Relaxed surfaces of YLa2Te4 (I-42d)

Miller indices refer to the conventional cell with roughly a = 9.4 Å, c = 9.6 Å. A slab's termination, or an adsorbate's site, needn't be the most stable one. Unless it was free, the lattice is the bulk crystal's, which may come from another functional.

A (112) slab (12 La, 24 Te and 6 Y atoms), relaxed in r2SCAN+rVV10 with the first 18 atoms held:
42
Lattice="8.2616 0 0 0 13.398 0 0 0 27.2523" pbc="T T F"
Te 6.29 1.707 11.591
Te 2.159 8.341 11.591
Te 0.844 4.077 11.741
Te 4.975 5.971 11.741
Te 7.47 11.691 12.443
Te 3.339 11.756 12.443
La 1.073 0.874 12.847
La 5.203 9.174 12.847
Te 3.612 2.622 13.739
Te 7.743 7.427 13.739
La 6.621 4.224 13.87
La 2.49 5.825 13.87
Y 5.205 0 14.339
Y 1.074 10.049 14.339
Te 7.591 1.642 15.512
Te 3.461 8.406 15.512
Te 6.276 10.776 15.661
Te 2.145 12.67 15.661
Te 3.383 10.371 7.91
Te 7.514 13.076 7.91
Te 5.967 4.827 8.483
Te 1.836 5.221 8.483
La 8.121 2.577 9.01
La 3.99 7.471 9.01
Te 2.544 0.868 9.74
Te 6.675 9.181 9.74
La 1.124 11.233 9.829
La 5.255 12.214 9.829
Y 3.752 3.52 10.493
Y 7.883 6.529 10.493
Te 4.619 4.944 16.709
Te 0.488 5.104 16.709
La 2.417 2.374 16.802
La 6.548 7.675 16.802
La 3.755 10.825 17.711
La 7.886 12.621 17.711
Y 6.701 3.016 17.942
Y 2.57 7.033 17.942
Te 4.897 0.548 18.051
Te 0.766 9.5 18.051
Te 0.676 1.694 19.411
Te 4.807 8.354 19.411

A (112) slab (12 La, 24 Te and 6 Y atoms), relaxed in r2SCAN+rVV10 with the first 22 atoms held:
42
Lattice="8.2616 0 0 0 13.398 0 0 0 27.2523" pbc="T T F"
Te 0.676 1.694 6.591
Te 4.807 8.354 6.591
Te 4.897 0.548 7.951
Te 0.766 9.5 7.951
Y 6.701 3.016 8.06
Y 2.57 7.033 8.06
La 3.755 10.825 8.291
La 7.886 12.621 8.291
La 2.417 2.374 9.2
La 6.548 7.675 9.2
Te 4.619 4.944 9.293
Te 0.488 5.104 9.293
Te 6.276 10.776 10.341
Te 2.145 12.67 10.341
Te 7.591 1.642 10.491
Te 3.461 8.406 10.491
Y 5.205 0 11.664
Y 1.074 10.049 11.664
La 6.621 4.224 12.132
La 2.49 5.825 12.132
Te 3.612 2.622 12.264
Te 7.743 7.427 12.264
La 1.099 0.835 13.179
La 5.23 9.213 13.179
Te 3.293 11.75 13.57
Te 7.424 11.697 13.57
Te 0.821 3.997 14.135
Te 4.952 6.052 14.135
Te 6.233 1.645 14.488
Te 2.102 8.404 14.488
Y 3.744 3.541 15.433
Y 7.874 6.508 15.433
La 1.095 11.243 16.206
La 5.226 12.203 16.206
Te 2.533 0.887 16.268
Te 6.664 9.162 16.268
La 8.102 2.573 16.963
La 3.971 7.476 16.963
Te 5.941 4.839 17.431
Te 1.81 5.21 17.431
Te 3.357 10.358 18.117
Te 7.488 13.089 18.117

A (112) slab with H added as an adsorbate (1 H, 12 La, 24 Te and 6 Y atoms), relaxed in r2SCAN+rVV10 with the first 20 atoms held:
43
Lattice="8.2616 0 0 0 13.398 0 0 0 27.2523" pbc="T T F"
Te 3.383 10.371 6.66
Te 7.514 13.076 6.66
Te 5.967 4.827 7.233
Te 1.836 5.221 7.233
La 8.121 2.577 7.76
La 3.99 7.471 7.76
Te 2.544 0.868 8.49
Te 6.675 9.181 8.49
La 1.124 11.233 8.579
La 5.255 12.214 8.579
Y 3.752 3.52 9.243
Y 7.883 6.529 9.243
Te 6.29 1.707 10.341
Te 2.159 8.341 10.341
Te 0.844 4.077 10.491
Te 4.975 5.971 10.491
Te 7.47 11.691 11.193
Te 3.339 11.756 11.193
La 1.073 0.874 11.597
La 5.203 9.174 11.597
Te 3.628 2.625 12.579
Te 7.762 7.438 12.572
La 2.505 5.74 12.732
La 6.629 4.312 12.756
Y 1.184 10.054 12.879
Y 5.309 13.391 12.899
Te 7.613 1.589 14.19
Te 3.464 8.459 14.19
Te 2.103 12.648 14.35
Te 6.194 10.884 14.504
Te 0.468 5.081 15.441
Te 4.594 4.941 15.479
La 6.452 7.705 15.542
La 2.428 2.325 15.598
Y 6.687 2.977 16.638
Y 2.564 7.036 16.639
La 3.52 10.961 16.628
La 8.045 12.537 16.631
Te 0.651 9.333 16.85
Te 4.898 0.591 16.968
H 1.813 12.138 17.461
Te 0.648 1.8 18.185
Te 4.73 8.412 18.151

A (112) slab (12 La, 24 Te and 6 Y atoms), relaxed in r2SCAN+rVV10 with the first 20 atoms held:
42
Lattice="8.2616 0 0 0 13.398 0 0 0 27.2523" pbc="T T F"
Te 3.383 10.371 6.66
Te 7.514 13.076 6.66
Te 5.967 4.827 7.233
Te 1.836 5.221 7.233
La 8.121 2.577 7.76
La 3.99 7.471 7.76
Te 2.544 0.868 8.49
Te 6.675 9.181 8.49
La 1.124 11.233 8.579
La 5.255 12.214 8.579
Y 3.752 3.52 9.243
Y 7.883 6.529 9.243
Te 6.29 1.707 10.341
Te 2.159 8.341 10.341
Te 0.844 4.077 10.491
Te 4.975 5.971 10.491
Te 7.47 11.691 11.193
Te 3.339 11.756 11.193
La 1.073 0.874 11.597
La 5.203 9.174 11.597
Te 3.629 2.613 12.599
Te 7.764 7.436 12.6
La 6.623 4.333 12.77
La 2.498 5.716 12.763
Y 1.21 10.052 12.847
Y 5.339 13.394 12.851
Te 7.585 1.612 14.189
Te 3.449 8.436 14.193
Te 6.173 10.817 14.41
Te 2.042 12.628 14.408
Te 4.592 4.966 15.509
Te 0.465 5.083 15.507
La 2.405 2.314 15.602
La 6.525 7.729 15.598
La 3.678 10.868 16.479
La 7.81 12.574 16.481
Y 6.665 2.958 16.655
Y 2.536 7.094 16.661
Te 4.85 0.541 16.956
Te 0.714 9.505 16.965
Te 0.62 1.639 18.168
Te 4.755 8.412 18.17
